Relaxed surfaces of Sn2Sb2O3F12 (R-3c)

Miller indices refer to the conventional cell with roughly a = 5.2 Å, c = 68.4 Å. A slab's termination, or an adsorbate's site, needn't be the most stable one. Unless it was free, the lattice is the bulk crystal's, which may come from another functional.

A (0001) slab (24 F, 6 O, 4 Sb and 4 Sn atoms), relaxed in r2SCAN+rVV10:
38
Lattice="5.055 0 0 -2.5275 4.3777 0 0 0 34.3057" pbc="T T F"
F 1.749 0.067 7.263
F 4.122 1.481 7.263
F 1.711 2.829 7.263
Sn 0 0 7.95
F 0.574 1.48 9.473
F -1.533 3.141 9.473
F 0.959 4.135 9.473
Sb 0 2.918 10.701
O 1.781 0.001 11.675
O 4.164 1.542 11.675
O 1.637 2.835 11.675
Sb 2.527 1.459 12.652
F 3.49 0.234 13.873
F 0.985 1.238 13.873
F 3.107 2.905 13.873
Sn 0 0 15.411
F -0.869 1.551 16.036
F 1.619 2.85 16.036
F -0.75 4.355 16.036
F 0.75 1.482 18.269
F -1.619 2.987 18.269
F 0.869 4.286 18.269
Sn 2.527 1.459 18.895
F 1.542 0.221 20.433
F 4.092 1.225 20.433
F 1.948 2.932 20.433
Sb 0 0 21.653
O 0.746 1.459 22.63
O -1.637 3.002 22.63
O 0.891 4.295 22.63
Sb 0 2.918 23.605
F -0.959 1.702 24.833
F 1.533 2.696 24.833
F -0.574 4.357 24.833
Sn 2.527 1.459 26.356
F 0.778 1.392 27.042
F -1.711 3.008 27.042
F 0.933 4.356 27.042

A (0001) slab (48 F, 12 O, 8 Sb and 8 Sn atoms), relaxed in r2SCAN+rVV10 with the first 38 atoms held:
76
Lattice="5.055 0 0 -2.5275 4.3777 0 0 0 56.7704" pbc="T T F"
F 0.775 1.501 18.372
F -1.615 2.956 18.372
F 0.84 4.298 18.372
Sn 2.527 1.459 19.028
F 1.523 0.243 20.571
F 4.084 1.197 20.571
F 1.976 2.938 20.571
Sb 0 0 21.797
O 0.72 1.459 22.769
O -1.624 3.025 22.769
O 0.904 4.272 22.769
Sb 0 2.918 23.741
F -0.971 1.721 24.967
F 1.523 2.676 24.967
F -0.551 4.358 24.967
Sn 2.527 1.459 26.51
F 0.775 1.417 27.166
F -1.688 2.998 27.166
F 0.913 4.34 27.166
F 1.615 0.038 29.605
F 4.215 1.38 29.605
F 1.753 2.961 29.605
Sn 0 2.918 30.261
F 3.079 0.019 31.804
F 1.005 1.702 31.804
F 3.499 2.656 31.804
Sb 2.527 1.459 33.029
O 1.624 0.106 34.001
O 4.151 1.353 34.001
O 1.808 2.918 34.001
Sb 0 0 34.973
F 0.551 1.44 36.199
F -1.556 3.181 36.199
F 1.005 4.135 36.199
Sn 0 2.918 37.742
F 1.688 0.08 38.398
F 4.142 1.422 38.398
F 1.753 2.876 38.398
F 1.749 0.067 7.313
F 4.122 1.481 7.313
F 1.711 2.829 7.313
Sn 0 0 8
F 0.573 1.48 9.524
F -1.533 3.141 9.524
F 0.96 4.134 9.524
Sb 0 2.918 10.753
O 1.782 0.001 11.728
O 4.163 1.543 11.728
O 1.637 2.834 11.728
Sb 2.527 1.459 12.705
F 3.49 0.237 13.929
F 0.988 1.237 13.929
F 3.105 2.904 13.929
Sn 0 0 15.465
F -0.86 1.549 16.105
F 1.615 2.859 16.105
F -0.756 4.347 16.105
F 3.283 0.03 40.666
F 0.912 1.519 40.666
F 3.387 2.828 40.666
Sn 0 0 41.305
F -0.577 1.474 42.842
F 1.54 3.141 42.842
F -0.962 4.141 42.842
Sb 0 2.918 44.065
O 0.89 1.544 45.042
O -1.636 2.835 45.042
O 0.746 4.377 45.042
Sb 2.527 1.459 46.018
F 1.568 0.243 47.246
F 4.06 1.236 47.246
F 1.954 2.898 47.246
Sn 0 0 48.77
F 0.816 1.549 49.457
F -1.594 2.896 49.457
F 0.778 4.31 49.457
